Relaxed structures from a DFT study of HfNI adsorbed on Hf/N-terminated HfN(100)

They can include metastable forms and reference structures, such as a clean host or a free molecule. Learned potentials proposed many of the starting structures, and made any amorphous part.

A slab (Hf41IN41), relaxed in rev-vdW-DF2 with the first 40 atoms held:
83
Lattice="10.1277 0 0 0 10.1277 0 0 0 22.5" pbc="T T F"
N 0.01 0 6
Hf 5.074 0 6
N 3.048 1.013 6
Hf 8.112 1.013 6
Hf 1.023 2.026 6
N 6.087 2.026 6
Hf 4.061 3.038 6
N 9.125 3.038 6
N 2.035 4.051 6
Hf 7.099 4.051 6
Hf 0.01 5.064 6
N 5.074 5.064 6
Hf 3.048 6.077 6
N 8.112 6.077 6
N 1.023 7.089 6
Hf 6.087 7.089 6
N 4.061 8.102 6
Hf 9.125 8.102 6
Hf 2.035 9.115 6
N 7.099 9.115 6
Hf 0.01 0 8.265
N 5.074 0 8.265
Hf 3.048 1.013 8.265
N 8.112 1.013 8.265
N 1.023 2.026 8.265
Hf 6.087 2.026 8.265
N 4.061 3.038 8.265
Hf 9.125 3.038 8.265
Hf 2.035 4.051 8.265
N 7.099 4.051 8.265
N 0.01 5.064 8.265
Hf 5.074 5.064 8.265
N 3.048 6.077 8.265
Hf 8.112 6.077 8.265
Hf 1.023 7.089 8.265
N 6.087 7.089 8.265
Hf 4.061 8.102 8.265
N 9.125 8.102 8.265
N 2.035 9.115 8.265
Hf 7.099 9.115 8.265
Hf 5.076 0.001 10.505
Hf 8.127 1.034 10.512
Hf 1 2.061 10.52
Hf 4.046 3.053 10.525
Hf 7.139 4.05 10.521
Hf 3.019 6.064 10.527
Hf 6.103 7.075 10.528
Hf 9.133 8.074 10.526
Hf 2.022 9.097 10.525
N 0.01 0.003 10.561
N 3.039 1.01 10.559
N 6.085 2.029 10.564
N 9.126 3.04 10.582
N 2.027 4.052 10.567
Hf 0.005 5.056 10.622
N 5.079 5.064 10.565
N 8.117 6.069 10.568
N 1.017 7.077 10.558
N 4.066 8.099 10.553
N 7.103 9.121 10.564
Hf 3.053 0.992 12.699
Hf 6.058 2.021 12.703
Hf 5.07 5.068 12.708
Hf 4.071 8.102 12.707
Hf 7.089 9.123 12.703
Hf 0.018 10.11 12.705
N 8.095 0.983 12.806
N 1.04 1.991 12.758
Hf 2.112 4.023 12.807
N 7.064 4.039 12.758
N 0.018 5.075 12.848
N 3.068 6.082 12.799
Hf 8.047 6.122 12.808
Hf 1.074 7.176 12.795
N 9.107 8.122 12.797
N 2.055 9.157 12.809
N 5.077 10.127 12.839
N 4.075 3.032 12.861
N 6.072 7.091 12.868
Hf 9.087 2.963 13.077
Hf 0.001 5.038 14.941
N 9.27 3.335 14.995
I 1.269 7.553 15.834

A slab (Hf41IN41, net moment 0.2 μB), relaxed in rev-vdW-DF2 with the first 40 atoms held:
83
Lattice="10.1277 0 0 0 10.1277 0 0 0 22.5" pbc="T T F"
N 0.01 0 6
Hf 5.074 0 6
N 3.048 1.013 6
Hf 8.112 1.013 6
Hf 1.023 2.026 6
N 6.087 2.026 6
Hf 4.061 3.038 6
N 9.125 3.038 6
N 2.035 4.051 6
Hf 7.099 4.051 6
Hf 0.01 5.064 6
N 5.074 5.064 6
Hf 3.048 6.077 6
N 8.112 6.077 6
N 1.023 7.089 6
Hf 6.087 7.089 6
N 4.061 8.102 6
Hf 9.125 8.102 6
Hf 2.035 9.115 6
N 7.099 9.115 6
Hf 0.01 0 8.265
N 5.074 0 8.265
Hf 3.048 1.013 8.265
N 8.112 1.013 8.265
N 1.023 2.026 8.265
Hf 6.087 2.026 8.265
N 4.061 3.038 8.265
Hf 9.125 3.038 8.265
Hf 2.035 4.051 8.265
N 7.099 4.051 8.265
N 0.01 5.064 8.265
Hf 5.074 5.064 8.265
N 3.048 6.077 8.265
Hf 8.112 6.077 8.265
Hf 1.023 7.089 8.265
N 6.087 7.089 8.265
Hf 4.061 8.102 8.265
N 9.125 8.102 8.265
N 2.035 9.115 8.265
Hf 7.099 9.115 8.265
Hf 5.056 0.015 10.526
Hf 8.151 1.02 10.521
Hf 4.036 3.024 10.524
Hf 7.114 4.038 10.523
Hf 0.009 5.042 10.514
Hf 3.04 6.07 10.527
Hf 6.086 7.088 10.508
Hf 9.142 8.128 10.506
Hf 2.019 9.151 10.528
N 3.043 1.014 10.556
Hf 1.019 2.006 10.638
N 6.095 2.026 10.57
N 9.131 3.033 10.586
N 2.027 4.039 10.58
N 5.074 5.057 10.555
N 8.115 6.086 10.557
N 1.022 7.094 10.558
N 4.055 8.105 10.56
N 7.097 9.12 10.56
N 0.008 10.125 10.582
Hf 6.088 2.029 12.717
Hf 5.084 5.066 12.704
Hf 8.103 6.089 12.699
Hf 1.025 7.079 12.699
Hf 4.064 8.082 12.704
Hf 7.076 9.111 12.696
Hf 3.141 1.001 12.804
N 8.077 1.007 12.759
N 4.073 3.062 12.79
Hf 9.084 3.108 12.829
Hf 2.049 4.125 12.77
N 10.122 5.103 12.784
N 6.089 7.09 12.843
N 9.111 8.08 12.802
N 2.05 9.089 12.776
N 5.112 10.107 12.8
N 1.041 2.002 12.881
N 7.089 4.061 12.855
N 3.05 6.093 12.864
Hf 10.095 10.065 13.027
N 0.036 0.319 14.99
Hf 0.983 1.931 15.002
I 3.654 1.114 15.822

A slab (Hf41IN41), relaxed in rev-vdW-DF2 with the first 40 atoms held:
83
Lattice="10.1277 0 0 0 10.1277 0 0 0 22.5" pbc="T T F"
N 0.01 0 6
Hf 5.074 0 6
N 3.048 1.013 6
Hf 8.112 1.013 6
Hf 1.023 2.026 6
N 6.087 2.026 6
Hf 4.061 3.038 6
N 9.125 3.038 6
N 2.035 4.051 6
Hf 7.099 4.051 6
Hf 0.01 5.064 6
N 5.074 5.064 6
Hf 3.048 6.077 6
N 8.112 6.077 6
N 1.023 7.089 6
Hf 6.087 7.089 6
N 4.061 8.102 6
Hf 9.125 8.102 6
Hf 2.035 9.115 6
N 7.099 9.115 6
Hf 0.01 0 8.265
N 5.074 0 8.265
Hf 3.048 1.013 8.265
N 8.112 1.013 8.265
N 1.023 2.026 8.265
Hf 6.087 2.026 8.265
N 4.061 3.038 8.265
Hf 9.125 3.038 8.265
Hf 2.035 4.051 8.265
N 7.099 4.051 8.265
N 0.01 5.064 8.265
Hf 5.074 5.064 8.265
N 3.048 6.077 8.265
Hf 8.112 6.077 8.265
Hf 1.023 7.089 8.265
N 6.087 7.089 8.265
Hf 4.061 8.102 8.265
N 9.125 8.102 8.265
N 2.035 9.115 8.265
Hf 7.099 9.115 8.265
Hf 5.103 0.013 10.527
Hf 0.983 2.027 10.522
Hf 4.076 3.024 10.525
Hf 7.122 4.016 10.52
Hf 10.123 5.043 10.512
Hf 3.046 6.076 10.505
Hf 6.1 7.108 10.525
Hf 9.117 8.131 10.526
Hf 2.02 9.13 10.528
N 0.005 0.007 10.568
N 3.043 1.012 10.565
Hf 8.116 1.02 10.622
N 6.095 2.025 10.566
N 9.124 3.037 10.582
N 2.037 4.048 10.564
N 5.083 5.067 10.559
N 8.112 6.073 10.561
N 1.019 7.083 10.564
N 4.056 8.105 10.554
N 7.105 9.127 10.558
Hf 3.052 1.008 12.708
Hf 2.065 4.056 12.703
Hf 5.069 5.085 12.699
Hf 8.104 6.094 12.705
Hf 1.033 7.081 12.703
Hf 4.051 8.102 12.707
N 8.104 1.002 12.848
N 1.058 2.038 12.759
Hf 6.01 2.054 12.807
N 7.082 4.085 12.757
N 0.028 5.094 12.807
N 3.045 6.078 12.839
N 6.067 7.047 12.809
N 9.142 8.083 12.797
Hf 7.048 9.028 12.795
Hf 0.075 10.082 12.807
N 5.054 10.122 12.799
N 4.047 3.045 12.861
N 2.05 9.114 12.867
Hf 9.163 3.114 13.077
Hf 8.12 1.039 14.94
N 8.979 2.741 14.995
I 6.853 8.651 15.834
